Relaxed surfaces of PtAu3Al4 (R3)

Miller indices refer to the conventional cell with roughly a = 7.1 Å, c = 8.7 Å. A slab's termination, or an adsorbate's site, needn't be the most stable one. Unless it was free, the lattice is the bulk crystal's, which may come from another functional.

A (3-1-21) slab (20 Al, 15 Au and 5 Pt atoms), relaxed in r2SCAN with the first 10 atoms held:
40
Lattice="5.0318 0 0 -0.2973 11.1585 0 0 0 24.0679" pbc="T T F"
Au 1.566 2.214 10.155
Pt 4.111 1.044 11.645
Al 3.105 6.729 11.694
Au 0.648 5.901 11.997
Al 3.953 9.669 11.968
Al 1.702 0.314 12.098
Au 3.225 4.015 12.05
Al 0.627 3.179 12.371
Au 1.368 8.882 12.422
Pt 3.913 7.711 13.913
Al 0.771 0.798 7.418
Au 0.644 3.428 7.447
Al 3.103 4.43 7.357
Al 1.434 9.184 7.415
Au 3.227 1.77 7.469
Al 3.886 7.457 7.459
Pt 3.928 9.976 7.463
Au 1.38 6.53 7.63
Al 3.27 0.055 9.421
Pt 4.011 5.585 9.471
Al 4.146 3.009 9.69
Al 1.548 4.795 9.766
Au 3.025 8.491 9.833
Au 0.551 10.374 9.822
Al 0.51 7.644 9.969
Al 3.221 2.228 14.006
Au 0.731 1.37 14.231
Al 4.026 5.211 14.307
Au 3.025 10.688 14.268
Al 1.502 6.955 14.362
Au 1.499 4.331 14.647
Al 0.401 9.834 14.738
Pt 4.078 3.284 16.172
Al 3.035 8.947 16.37
Al 1.626 2.47 16.646
Au 2.964 6.327 16.643
Au 0.497 8.014 16.58
Al 4.204 0.796 16.658
Au 1.389 11.05 16.845
Al 0.411 5.386 16.874
